Relaxed structures from a DFT study of an adlayer of C6H6 on Al-terminated γ-TiAl(110)

They can include metastable forms and reference structures, such as a clean host or a free molecule. Learned potentials proposed many of the starting structures, and made any amorphous part.

A slab (Al48C30H30Ti36), relaxed in rev-vdW-DF2 with the first 48 atoms held:
144
Lattice="12.1905 0 0 -4.0635 11.2331 0 0 0 27.5" pbc="T T F"
Al 0 1.404 6
Al 4.064 1.404 6
Al 8.127 1.404 6
Al 0 4.212 6
Al 4.064 4.212 6
Al 8.127 4.212 6
Al 0 7.021 6
Al 4.064 7.021 6
Al 8.127 7.021 6
Al 0 9.829 6
Al 4.064 9.829 6
Al 8.127 9.829 6
Ti 2.032 0 7.404
Ti 6.095 0 7.404
Ti 10.159 0 7.404
Ti 2.032 2.808 7.404
Ti 6.095 2.808 7.404
Ti 10.159 2.808 7.404
Ti -2.032 5.617 7.404
Ti 2.032 5.617 7.404
Ti 6.095 5.617 7.404
Ti -2.032 8.425 7.404
Ti 2.032 8.425 7.404
Ti 6.095 8.425 7.404
Al 0 1.404 8.808
Al 4.064 1.404 8.808
Al 8.127 1.404 8.808
Al 0 4.212 8.808
Al 4.064 4.212 8.808
Al 8.127 4.212 8.808
Al 0 7.021 8.808
Al 4.064 7.021 8.808
Al 8.127 7.021 8.808
Al 0 9.829 8.808
Al 4.064 9.829 8.808
Al 8.127 9.829 8.808
Ti 2.032 0 10.212
Ti 6.095 0 10.212
Ti 10.159 0 10.212
Ti 2.032 2.808 10.212
Ti 6.095 2.808 10.212
Ti 10.159 2.808 10.212
Ti -2.032 5.617 10.212
Ti 2.032 5.617 10.212
Ti 6.095 5.617 10.212
Ti -2.032 8.425 10.212
Ti 2.032 8.425 10.212
Ti 6.095 8.425 10.212
Al 0.003 1.404 11.635
Al 4.064 1.403 11.635
Al 8.124 1.406 11.642
Al 0.002 4.212 11.639
Al 4.064 4.215 11.637
Al 8.125 4.209 11.64
Al 0.002 7.019 11.633
Al 4.065 7.023 11.637
Al 8.126 7.019 11.633
Al 0.001 9.828 11.634
Al 4.066 9.833 11.636
Al 8.126 9.829 11.638
Ti 6.085 0.001 13.05
Ti 2.047 2.809 13.046
Ti 2.036 5.621 13.046
Ti 6.088 5.617 13.049
Ti -2.033 8.42 13.041
Ti 2.032 8.429 13.044
Ti -2.026 11.23 13.043
Ti 10.161 0.004 13.053
Ti 6.073 2.81 13.06
Ti 10.166 2.806 13.053
Ti -2.03 5.614 13.05
Ti 6.093 8.426 13.053
Al 0.02 1.405 14.362
Al 4.055 1.398 14.4
Al 8.116 1.406 14.369
Al 0.01 4.213 14.37
Al 4.056 4.22 14.396
Al 8.128 4.209 14.364
Al 0.012 7.022 14.366
Al 4.062 7.027 14.372
Al 8.132 7.021 14.36
Al -0.004 9.822 14.363
Al 4.07 9.833 14.373
Al 8.133 9.828 14.37
H 6.535 6.095 16.63
H 10.307 0.97 16.74
H -1.811 6.902 16.66
H 2.279 10.17 16.678
H 2.184 7.745 17.182
H -1.912 9.296 17.293
H 2.389 0.534 17.369
H 1.109 2.658 17.367
C 2.914 1.483 17.498
C 2.193 2.678 17.495
C -1.278 7.251 17.549
C 2.836 9.773 17.532
C 2.861 3.895 17.641
H 2.298 4.832 17.621
C 7.057 6.29 17.572
H 6.453 8.361 17.638
H 4.863 0.562 17.69
C 10.813 1.18 17.687
C 4.303 1.5 17.667
C 4.969 2.718 17.828
H 10.004 3.177 17.849
C 4.251 3.916 17.808
H 7.789 4.267 17.759
C 2.784 8.406 17.815
H 7.715 10.483 17.769
H 4.774 4.866 17.934
C -1.346 8.597 17.916
H 6.052 2.733 17.963
H -0.501 5.297 18.035
H 7.703 0.464 18.107
C 7.01 7.565 18.139
C 7.75 5.261 18.214
C 11.637 0.213 18.267
C 10.634 2.415 18.316
C -0.554 6.348 18.33
C 3.589 10.63 18.338
C 3.479 7.898 18.913
H 3.438 6.831 19.142
C -0.698 9.039 19.071
C 8.387 5.502 19.432
C 7.655 7.806 19.354
H -0.741 10.093 19.356
C 4.283 10.121 19.438
C 0.088 0.477 19.479
C -0.918 2.677 19.531
C 0.089 6.789 19.488
C 4.223 8.756 19.726
H 7.615 8.801 19.803
H 8.922 4.697 19.938
C 0.014 8.133 19.86
H -3.321 10.959 19.926
H -1.049 3.645 20.021
C 8.34 6.777 20.001
C -0.097 1.708 20.112
H 0.66 6.084 20.098
H 4.88 10.79 20.063
H 4.772 8.354 20.58
H 0.533 8.481 20.755
H 8.851 6.971 20.946
H 0.411 1.918 21.056

A slab (Al48C30H30Ti36), relaxed in rev-vdW-DF2 with the first 48 atoms held:
144
Lattice="12.1905 0 0 -4.0635 11.2331 0 0 0 27.5" pbc="T T F"
Al 0 1.404 6
Al 4.064 1.404 6
Al 8.127 1.404 6
Al 0 4.212 6
Al 4.064 4.212 6
Al 8.127 4.212 6
Al 0 7.021 6
Al 4.064 7.021 6
Al 8.127 7.021 6
Al 0 9.829 6
Al 4.064 9.829 6
Al 8.127 9.829 6
Ti 2.032 0 7.404
Ti 6.095 0 7.404
Ti 10.159 0 7.404
Ti 2.032 2.808 7.404
Ti 6.095 2.808 7.404
Ti 10.159 2.808 7.404
Ti -2.032 5.617 7.404
Ti 2.032 5.617 7.404
Ti 6.095 5.617 7.404
Ti -2.032 8.425 7.404
Ti 2.032 8.425 7.404
Ti 6.095 8.425 7.404
Al 0 1.404 8.808
Al 4.064 1.404 8.808
Al 8.127 1.404 8.808
Al 0 4.212 8.808
Al 4.064 4.212 8.808
Al 8.127 4.212 8.808
Al 0 7.021 8.808
Al 4.064 7.021 8.808
Al 8.127 7.021 8.808
Al 0 9.829 8.808
Al 4.064 9.829 8.808
Al 8.127 9.829 8.808
Ti 2.032 0 10.212
Ti 6.095 0 10.212
Ti 10.159 0 10.212
Ti 2.032 2.808 10.212
Ti 6.095 2.808 10.212
Ti 10.159 2.808 10.212
Ti -2.032 5.617 10.212
Ti 2.032 5.617 10.212
Ti 6.095 5.617 10.212
Ti -2.032 8.425 10.212
Ti 2.032 8.425 10.212
Ti 6.095 8.425 10.212
Al 0 1.404 11.639
Al 4.062 1.403 11.636
Al 8.128 1.405 11.638
Al -0.002 4.212 11.641
Al 4.064 4.211 11.633
Al 8.129 4.212 11.638
Al -0.001 7.017 11.636
Al 4.063 7.02 11.633
Al 8.127 7.022 11.639
Al -0.001 9.829 11.634
Al 4.066 9.829 11.636
Al 8.125 9.829 11.64
Ti 2.034 5.612 13.049
Ti 6.095 5.617 13.041
Ti -2.032 8.422 13.047
Ti 2.031 8.424 13.042
Ti 2.034 11.231 13.04
Ti 2.028 -0.001 13.058
Ti 10.152 0.001 13.056
Ti 2.029 2.805 13.051
Ti 6.096 2.809 13.05
Ti 10.154 2.808 13.054
Ti 10.151 5.617 13.064
Ti 6.088 8.427 13.055
Al 0.001 1.404 14.385
Al 4.071 1.401 14.362
Al 8.121 1.403 14.377
Al 0 4.212 14.374
Al 4.071 4.211 14.365
Al 8.121 4.215 14.386
Al 0.011 7.019 14.365
Al 4.06 7.019 14.358
Al 8.121 7.022 14.381
Al 0.005 9.827 14.362
Al 4.059 9.829 14.384
Al 8.125 9.826 14.371
H 2.382 3.128 16.661
H -1.894 8.336 16.665
H 5.681 5.916 16.782
H 2.218 8.648 16.802
H 10.407 0.134 16.866
H 10.139 2.605 16.927
H 1.655 11.063 16.934
H 6.458 3.613 17.27
C 6.507 5.761 17.48
H -0.799 6.268 17.498
C 2.775 9.3 17.48
C 10.99 0.727 17.575
C 10.831 2.115 17.617
C 2.9 3.38 17.59
H 2.212 5.428 17.586
C -1.273 8.373 17.564
C 2.448 10.656 17.567
C 6.952 4.464 17.746
H 3.725 1.4 17.843
H 6.774 7.868 17.868
H -1.594 10.485 17.876
C -0.655 7.212 18.033
C 2.791 4.668 18.12
C 7.124 6.856 18.09
H 4.067 7.722 18.197
C -1.109 9.579 18.249
C 3.643 2.407 18.261
C 3.802 8.78 18.272
H 7.941 10.248 18.419
C 11.878 0.1 18.453
C 7.199 0.254 18.452
H 6.938 1.313 18.517
C -0.635 2.873 18.54
H -0.76 3.958 18.569
C 8.018 4.264 18.627
H 8.378 3.253 18.835
C 8.186 6.654 18.974
C 8.632 5.358 19.241
C 0.122 7.254 19.192
C 4.491 9.612 19.158
C 3.413 4.977 19.332
C 4.155 10.964 19.251
C 0.412 0.859 19.374
C 0.25 2.246 19.419
H 8.679 7.507 19.445
C -0.334 9.621 19.41
C 4.267 2.717 19.471
H 0.606 6.347 19.56
H 3.329 5.982 19.75
H 5.298 9.206 19.773
H 8.768 0.383 19.935
H 9.467 5.201 19.927
C 0.28 8.459 19.882
H -0.2 10.564 19.945
H 4.852 1.957 19.996
C 4.149 4.001 20.008
H 1.111 0.37 20.055
H 0.831 2.841 20.127
H 0.894 8.495 20.784
H 4.643 4.246 20.95

A slab (Al48C36H36Ti36), relaxed in rev-vdW-DF2 with the first 48 atoms held:
156
Lattice="12.1905 0 0 -4.0635 11.2331 0 0 0 27.5" pbc="T T F"
Al 0 1.404 6
Al 4.064 1.404 6
Al 8.127 1.404 6
Al 0 4.212 6
Al 4.064 4.212 6
Al 8.127 4.212 6
Al 0 7.021 6
Al 4.064 7.021 6
Al 8.127 7.021 6
Al 0 9.829 6
Al 4.064 9.829 6
Al 8.127 9.829 6
Ti 2.032 0 7.404
Ti 6.095 0 7.404
Ti 10.159 0 7.404
Ti 2.032 2.808 7.404
Ti 6.095 2.808 7.404
Ti 10.159 2.808 7.404
Ti -2.032 5.617 7.404
Ti 2.032 5.617 7.404
Ti 6.095 5.617 7.404
Ti -2.032 8.425 7.404
Ti 2.032 8.425 7.404
Ti 6.095 8.425 7.404
Al 0 1.404 8.808
Al 4.064 1.404 8.808
Al 8.127 1.404 8.808
Al 0 4.212 8.808
Al 4.064 4.212 8.808
Al 8.127 4.212 8.808
Al 0 7.021 8.808
Al 4.064 7.021 8.808
Al 8.127 7.021 8.808
Al 0 9.829 8.808
Al 4.064 9.829 8.808
Al 8.127 9.829 8.808
Ti 2.032 0 10.212
Ti 6.095 0 10.212
Ti 10.159 0 10.212
Ti 2.032 2.808 10.212
Ti 6.095 2.808 10.212
Ti 10.159 2.808 10.212
Ti -2.032 5.617 10.212
Ti 2.032 5.617 10.212
Ti 6.095 5.617 10.212
Ti -2.032 8.425 10.212
Ti 2.032 8.425 10.212
Ti 6.095 8.425 10.212
Al 0.001 1.405 11.636
Al 4.064 1.405 11.637
Al 8.127 1.405 11.637
Al 0 4.211 11.635
Al 4.064 4.211 11.635
Al 8.127 4.211 11.635
Al 0.001 7.022 11.636
Al 4.064 7.022 11.636
Al 8.128 7.022 11.637
Al 0 9.827 11.636
Al 4.064 9.827 11.635
Al 8.127 9.827 11.635
Ti 2.03 0 13.044
Ti 6.094 0 13.044
Ti 10.157 0 13.044
Ti 2.03 5.616 13.044
Ti 6.094 5.616 13.044
Ti 10.157 5.616 13.044
Ti 2.032 2.808 13.052
Ti 6.096 2.808 13.052
Ti 10.16 2.808 13.052
Ti -2.031 8.424 13.052
Ti 2.032 8.424 13.052
Ti 6.096 8.424 13.052
Al -0.001 1.405 14.374
Al 4.062 1.405 14.374
Al 8.126 1.405 14.374
Al 0.005 4.21 14.367
Al 4.068 4.21 14.367
Al 8.132 4.21 14.367
Al -0.001 7.022 14.374
Al 4.062 7.021 14.374
Al 8.126 7.021 14.374
Al 0.005 9.827 14.368
Al 4.068 9.827 14.368
Al 8.132 9.827 14.367
H 2.075 0.017 16.548
H 10.193 0.031 16.547
H -1.994 5.647 16.55
H 2.067 5.649 16.545
H 6.141 5.63 16.544
H 6.134 0.029 16.551
C 2.4 0.124 17.586
C 6.46 0.133 17.59
C 10.523 0.129 17.585
H -0.671 3.827 17.619
H 3.391 3.827 17.608
H 7.465 3.823 17.634
C -1.666 5.748 17.588
C 2.397 5.748 17.583
C 6.464 5.74 17.583
H -0.666 9.439 17.632
H 3.392 9.447 17.629
H 7.456 9.443 17.609
H 1.481 2.066 17.826
H 5.543 2.076 17.835
H 9.607 2.07 17.845
H -2.58 7.69 17.842
H 1.483 7.69 17.841
H 5.543 7.681 17.817
C -0.93 4.724 18.189
C 3.133 4.724 18.18
C 7.2 4.724 18.196
C -0.928 10.34 18.196
C 3.131 10.346 18.196
C 7.198 10.339 18.182
C 2.065 1.274 18.303
C 6.127 1.282 18.31
C 10.194 1.274 18.313
C -1.996 6.894 18.313
C 2.068 6.893 18.31
C 6.128 6.891 18.297
C -0.527 4.844 19.52
C 3.539 4.841 19.511
C 7.597 4.855 19.527
C -0.529 10.468 19.527
C 3.531 10.47 19.527
C 7.604 10.455 19.512
C 2.459 1.4 19.636
C 6.521 1.403 19.643
C 10.594 1.387 19.645
C -1.598 7.01 19.645
C 2.467 7.007 19.642
C 6.518 7.019 19.63
H 4.131 4.047 19.973
H 0.064 4.051 19.984
H 8.189 4.069 20
H 0.063 9.68 19.997
H 4.122 9.679 19.995
H 8.197 9.663 19.972
C 3.193 0.381 20.247
C 11.331 0.363 20.243
H 2.191 2.296 20.199
H 6.255 2.298 20.209
H 10.33 2.279 20.216
C -0.865 5.986 20.248
C 3.202 5.982 20.241
C 7.252 6.002 20.244
H -1.863 7.904 20.214
H 2.204 7.9 20.213
H 6.249 7.917 20.191
C 7.254 0.381 20.25
H 3.511 0.485 21.286
H 7.573 0.481 21.291
H 11.654 0.457 21.282
H -0.544 6.083 21.287
H 3.525 6.077 21.281
H 7.567 6.109 21.285

A slab (Al48C36H36Ti36), relaxed in rev-vdW-DF2 with the first 48 atoms held:
156
Lattice="12.1905 0 0 -4.0635 11.2331 0 0 0 27.5" pbc="T T F"
Al 0 1.404 6
Al 4.064 1.404 6
Al 8.127 1.404 6
Al 0 4.212 6
Al 4.064 4.212 6
Al 8.127 4.212 6
Al 0 7.021 6
Al 4.064 7.021 6
Al 8.127 7.021 6
Al 0 9.829 6
Al 4.064 9.829 6
Al 8.127 9.829 6
Ti 2.032 0 7.404
Ti 6.095 0 7.404
Ti 10.159 0 7.404
Ti 2.032 2.808 7.404
Ti 6.095 2.808 7.404
Ti 10.159 2.808 7.404
Ti -2.032 5.617 7.404
Ti 2.032 5.617 7.404
Ti 6.095 5.617 7.404
Ti -2.032 8.425 7.404
Ti 2.032 8.425 7.404
Ti 6.095 8.425 7.404
Al 0 1.404 8.808
Al 4.064 1.404 8.808
Al 8.127 1.404 8.808
Al 0 4.212 8.808
Al 4.064 4.212 8.808
Al 8.127 4.212 8.808
Al 0 7.021 8.808
Al 4.064 7.021 8.808
Al 8.127 7.021 8.808
Al 0 9.829 8.808
Al 4.064 9.829 8.808
Al 8.127 9.829 8.808
Ti 2.032 0 10.212
Ti 6.095 0 10.212
Ti 10.159 0 10.212
Ti 2.032 2.808 10.212
Ti 6.095 2.808 10.212
Ti 10.159 2.808 10.212
Ti -2.032 5.617 10.212
Ti 2.032 5.617 10.212
Ti 6.095 5.617 10.212
Ti -2.032 8.425 10.212
Ti 2.032 8.425 10.212
Ti 6.095 8.425 10.212
Al -0.001 1.384 11.642
Al 4.062 1.384 11.643
Al 8.125 1.384 11.643
Al 0.011 4.244 11.62
Al 4.075 4.244 11.621
Al 8.137 4.244 11.62
Al -0.002 7 11.643
Al 4.062 7.001 11.642
Al 8.126 7 11.642
Al 0.01 9.861 11.62
Al 4.074 9.861 11.62
Al 8.138 9.861 11.621
Ti 2.058 2.82 12.93
Ti 6.12 2.819 12.93
Ti 10.183 2.819 12.928
Ti -2.007 8.435 12.93
Ti 2.056 8.436 12.929
Ti 6.121 8.435 12.929
Ti 1.98 0.02 13.122
Ti 6.042 0.018 13.126
Ti 10.107 0.018 13.124
Ti 1.98 5.636 13.124
Ti 6.043 5.636 13.124
Ti 10.105 5.635 13.125
Al -0.018 4.183 14.3
Al 4.045 4.183 14.303
Al 8.106 4.183 14.301
Al -0.022 9.8 14.301
Al 4.045 9.799 14.299
Al 8.11 9.8 14.303
Al -0.075 1.593 14.464
Al 3.987 1.592 14.467
Al 8.052 1.592 14.464
Al -0.078 7.209 14.465
Al 3.988 7.209 14.463
Al 8.053 7.209 14.466
H 2.065 0.042 15.093
H 6.137 0.046 15.088
H 10.204 0.042 15.087
H -1.988 5.658 15.087
H 2.072 5.662 15.089
H 6.133 5.661 15.091
C 1.149 5.196 15.701
C 5.21 5.197 15.705
C 9.278 5.192 15.698
C -2.922 10.815 15.709
C 1.151 10.81 15.698
C 5.216 10.809 15.698
C 0.35 0.744 16.279
C 4.423 0.736 16.276
C 8.488 0.735 16.274
C 0.356 6.356 16.276
C 4.418 6.358 16.276
C 8.489 6.353 16.276
H 3.341 0.505 16.363
H 7.405 0.507 16.358
H 11.458 0.518 16.363
H 2.118 3.321 16.423
H 6.181 3.325 16.432
H 10.242 3.312 16.412
H -0.726 6.126 16.363
H 3.335 6.131 16.362
H 7.407 6.125 16.363
H -1.951 8.944 16.438
H 2.113 8.929 16.413
H 6.184 8.932 16.415
C 1.769 4.317 16.717
C 5.831 4.322 16.722
C 9.895 4.308 16.711
C -2.301 9.941 16.727
C 1.768 9.926 16.71
C 5.834 9.927 16.712
C 0.761 1.233 17.59
C 4.839 1.217 17.59
C 8.898 1.215 17.59
C 0.768 6.84 17.589
C 4.83 6.846 17.588
C 8.904 6.832 17.59
H 0.338 2.174 17.955
H 4.423 2.159 17.959
H 8.476 2.154 17.96
C 10.072 4.739 17.994
C 1.947 4.754 17.997
C 6.01 4.763 18.002
H 0.345 7.779 17.957
H 4.406 7.787 17.954
H 8.487 7.773 17.961
C -2.123 10.383 18.006
C 1.945 10.358 17.993
C 6.008 10.358 17.995
C 5.618 0.447 18.404
C 9.677 0.445 18.406
C 1.546 0.473 18.409
C 1.552 6.076 18.405
C 5.615 6.085 18.405
C 9.682 6.06 18.405
H 2.422 4.093 18.728
H 6.485 4.103 18.734
H 10.542 4.072 18.723
H -1.647 9.724 18.738
H 2.415 9.691 18.722
H 6.48 9.693 18.724
H 1.816 0.83 19.405
H 5.89 0.796 19.402
H 9.942 0.793 19.407
H -2.238 6.409 19.404
H 1.821 6.429 19.403
H 5.884 6.441 19.402

A slab (Al48C36H36Ti36), relaxed in rev-vdW-DF2 with the first 48 atoms held:
156
Lattice="12.1905 0 0 -4.0635 11.2331 0 0 0 27.5" pbc="T T F"
Al 0 1.404 6
Al 4.064 1.404 6
Al 8.127 1.404 6
Al 0 4.212 6
Al 4.064 4.212 6
Al 8.127 4.212 6
Al 0 7.021 6
Al 4.064 7.021 6
Al 8.127 7.021 6
Al 0 9.829 6
Al 4.064 9.829 6
Al 8.127 9.829 6
Ti 2.032 0 7.404
Ti 6.095 0 7.404
Ti 10.159 0 7.404
Ti 2.032 2.808 7.404
Ti 6.095 2.808 7.404
Ti 10.159 2.808 7.404
Ti -2.032 5.617 7.404
Ti 2.032 5.617 7.404
Ti 6.095 5.617 7.404
Ti -2.032 8.425 7.404
Ti 2.032 8.425 7.404
Ti 6.095 8.425 7.404
Al 0 1.404 8.808
Al 4.064 1.404 8.808
Al 8.127 1.404 8.808
Al 0 4.212 8.808
Al 4.064 4.212 8.808
Al 8.127 4.212 8.808
Al 0 7.021 8.808
Al 4.064 7.021 8.808
Al 8.127 7.021 8.808
Al 0 9.829 8.808
Al 4.064 9.829 8.808
Al 8.127 9.829 8.808
Ti 2.032 0 10.212
Ti 6.095 0 10.212
Ti 10.159 0 10.212
Ti 2.032 2.808 10.212
Ti 6.095 2.808 10.212
Ti 10.159 2.808 10.212
Ti -2.032 5.617 10.212
Ti 2.032 5.617 10.212
Ti 6.095 5.617 10.212
Ti -2.032 8.425 10.212
Ti 2.032 8.425 10.212
Ti 6.095 8.425 10.212
Al 0 1.403 11.636
Al 4.064 1.403 11.636
Al 8.127 1.403 11.636
Al 0 4.214 11.636
Al 4.064 4.214 11.636
Al 8.127 4.214 11.636
Al 0 7.019 11.636
Al 4.064 7.019 11.636
Al 8.127 7.019 11.636
Al 0 9.83 11.636
Al 4.064 9.83 11.636
Al 8.127 9.83 11.636
Ti 2.03 2.809 13.045
Ti 6.094 2.809 13.045
Ti 10.157 2.809 13.045
Ti -2.033 8.425 13.045
Ti 2.03 8.425 13.045
Ti 6.094 8.425 13.045
Ti 2.032 0 13.052
Ti 6.095 0 13.052
Ti 10.159 0 13.052
Ti -2.032 5.616 13.052
Ti 2.032 5.616 13.052
Ti 6.095 5.616 13.051
Al 0.004 1.403 14.369
Al 4.067 1.403 14.369
Al 8.131 1.403 14.369
Al -0.001 4.214 14.373
Al 4.062 4.214 14.373
Al 8.126 4.214 14.373
Al 0.004 7.019 14.369
Al 4.067 7.019 14.369
Al 8.131 7.019 14.369
Al -0.001 9.83 14.373
Al 4.062 9.83 14.373
Al 8.126 9.83 14.373
H 2.117 2.93 16.553
H 6.171 2.946 16.555
H 10.237 2.946 16.556
H -1.948 8.546 16.556
H 2.111 8.556 16.553
H 6.171 8.567 16.556
C 2.414 3.077 17.596
C 6.472 3.085 17.597
C 10.538 3.084 17.598
C -1.649 8.69 17.598
C 2.411 8.699 17.594
C 6.473 8.703 17.598
H 3.426 1.171 17.733
H 7.487 1.179 17.714
H 11.554 1.178 17.715
H 1.475 5.018 17.743
H -0.632 6.785 17.728
H 3.427 6.794 17.721
H 7.483 6.794 17.712
H 5.531 5.023 17.765
H 9.597 5.022 17.765
H -2.591 10.629 17.753
H 1.47 10.638 17.753
H 5.538 10.644 17.768
C 7.204 2.09 18.248
C 11.27 2.09 18.249
C 7.203 7.706 18.247
C 3.142 2.087 18.258
C 2.051 4.247 18.264
C 6.111 4.249 18.276
C 10.177 4.249 18.277
C -0.917 7.7 18.256
C 3.143 7.707 18.251
C -2.011 9.858 18.27
C 2.049 9.866 18.268
C 6.116 9.868 18.278
C -0.554 2.256 19.585
C 3.502 2.264 19.594
C 7.571 2.257 19.584
C 2.407 4.421 19.602
C 6.473 4.413 19.613
C 10.539 4.413 19.614
C -0.553 7.874 19.592
C 3.507 7.879 19.587
C 7.571 7.869 19.583
C -1.652 10.03 19.607
C 2.409 10.036 19.606
C 6.479 10.029 19.616
H 0.034 1.486 20.089
H 4.087 1.497 20.108
H 8.159 1.486 20.088
H 2.118 5.335 20.126
H 6.185 5.322 20.146
H 10.252 5.321 20.148
H 0.034 7.107 20.102
H 4.094 7.111 20.095
H 8.157 7.097 20.086
H -1.941 10.941 20.134
H 2.12 10.946 20.135
H 6.195 10.938 20.15
C -0.923 3.416 20.268
C 3.131 3.43 20.266
C 7.202 3.417 20.266
C -0.924 9.038 20.267
C 3.137 9.042 20.264
C 7.206 9.03 20.267
H -0.631 3.55 21.312
H 3.418 3.571 21.31
H 7.494 3.55 21.31
H -0.634 9.177 21.311
H 3.427 9.18 21.308
H 7.499 9.161 21.311

A slab (Al48C36H36Ti36), relaxed in rev-vdW-DF2 with the first 48 atoms held:
156
Lattice="12.1905 0 0 -4.0635 11.2331 0 0 0 27.5" pbc="T T F"
Al 0 1.404 6
Al 4.064 1.404 6
Al 8.127 1.404 6
Al 0 4.212 6
Al 4.064 4.212 6
Al 8.127 4.212 6
Al 0 7.021 6
Al 4.064 7.021 6
Al 8.127 7.021 6
Al 0 9.829 6
Al 4.064 9.829 6
Al 8.127 9.829 6
Ti 2.032 0 7.404
Ti 6.095 0 7.404
Ti 10.159 0 7.404
Ti 2.032 2.808 7.404
Ti 6.095 2.808 7.404
Ti 10.159 2.808 7.404
Ti -2.032 5.617 7.404
Ti 2.032 5.617 7.404
Ti 6.095 5.617 7.404
Ti -2.032 8.425 7.404
Ti 2.032 8.425 7.404
Ti 6.095 8.425 7.404
Al 0 1.404 8.808
Al 4.064 1.404 8.808
Al 8.127 1.404 8.808
Al 0 4.212 8.808
Al 4.064 4.212 8.808
Al 8.127 4.212 8.808
Al 0 7.021 8.808
Al 4.064 7.021 8.808
Al 8.127 7.021 8.808
Al 0 9.829 8.808
Al 4.064 9.829 8.808
Al 8.127 9.829 8.808
Ti 2.032 0 10.212
Ti 6.095 0 10.212
Ti 10.159 0 10.212
Ti 2.032 2.808 10.212
Ti 6.095 2.808 10.212
Ti 10.159 2.808 10.212
Ti -2.032 5.617 10.212
Ti 2.032 5.617 10.212
Ti 6.095 5.617 10.212
Ti -2.032 8.425 10.212
Ti 2.032 8.425 10.212
Ti 6.095 8.425 10.212
Al -0.015 4.213 11.616
Al 4.049 4.213 11.616
Al 8.112 4.212 11.616
Al 0.002 7.026 11.601
Al 4.065 7.026 11.601
Al 8.129 7.026 11.601
Al 0.018 9.861 11.632
Al 4.082 9.861 11.632
Al 8.145 9.861 11.632
Al -0.005 1.378 11.669
Al 4.058 1.378 11.668
Al 8.121 1.378 11.669
Ti 1.992 5.637 12.919
Ti 6.055 5.637 12.919
Ti 10.119 5.637 12.919
Ti 2.019 2.836 12.976
Ti 6.083 2.835 12.976
Ti 10.146 2.835 12.976
Ti -1.988 8.406 12.957
Ti 2.076 8.406 12.957
Ti 6.139 8.406 12.957
Ti -2.075 11.22 13.153
Ti 1.989 11.22 13.153
Ti 6.052 11.221 13.153
Al 0.011 9.738 14.326
Al 4.074 9.739 14.326
Al 8.137 9.738 14.326
Al -0.061 1.601 14.485
Al 4.002 1.601 14.484
Al 8.065 1.601 14.485
Al -0.104 4.241 14.483
Al 3.959 4.241 14.484
Al 8.022 4.241 14.483
Al 0.173 7.098 14.573
Al 4.237 7.098 14.573
Al 8.3 7.098 14.573
H 2.155 0.022 15.086
H 6.217 0.023 15.087
H 10.281 0.023 15.086
C -2.85 10.787 15.671
C 1.211 10.789 15.673
C 5.276 10.788 15.672
H -1.49 6.563 16.149
H 2.574 6.565 16.149
H 6.637 6.564 16.149
C 0.456 0.73 16.262
C 4.517 0.733 16.262
C 8.582 0.732 16.262
H 3.444 0.498 16.422
H 7.509 0.496 16.423
H 11.573 0.495 16.421
C -0.09 4.931 16.394
C 3.972 4.932 16.394
C 8.036 4.931 16.394
C -0.4 6.434 16.393
C 3.663 6.435 16.393
C 7.727 6.435 16.393
H -1.976 8.858 16.398
H 2.086 8.861 16.402
H 6.15 8.86 16.4
H 1.008 4.794 16.56
H 5.07 4.794 16.561
H 9.134 4.794 16.56
C -2.258 9.877 16.683
C 1.804 9.881 16.685
C 5.869 9.88 16.684
H 2.892 3.226 17.419
H 6.956 3.225 17.417
H 11.021 3.224 17.417
C 0.964 1.226 17.543
C 5.026 1.231 17.543
C 9.091 1.229 17.542
C -0.81 4.255 17.511
C 3.252 4.257 17.512
C 7.316 4.255 17.511
C -0.193 7.031 17.742
C 3.87 7.033 17.742
C 7.934 7.031 17.742
H 0.635 2.204 17.906
H 4.697 2.209 17.904
H 8.763 2.208 17.904
H 0.082 8.084 17.854
H 4.145 8.086 17.853
H 8.21 8.085 17.854
C -2.037 10.312 17.957
C 2.026 10.317 17.959
C 6.091 10.316 17.958
C 1.726 0.429 18.347
C 5.788 0.435 18.347
C 9.854 0.434 18.346
C -0.956 4.92 18.687
C 3.107 4.923 18.688
C 7.17 4.921 18.688
H -1.598 9.627 18.688
H 2.464 9.633 18.69
H 6.53 9.632 18.689
C -0.453 6.271 18.838
C 3.61 6.273 18.838
C 7.674 6.271 18.838
H 2.062 0.791 19.322
H 6.125 0.798 19.321
H 10.191 0.797 19.32
H -1.447 4.438 19.538
H 2.616 4.441 19.539
H 6.68 4.439 19.538
H -0.352 6.693 19.841
H 3.712 6.696 19.841
H 7.776 6.693 19.841
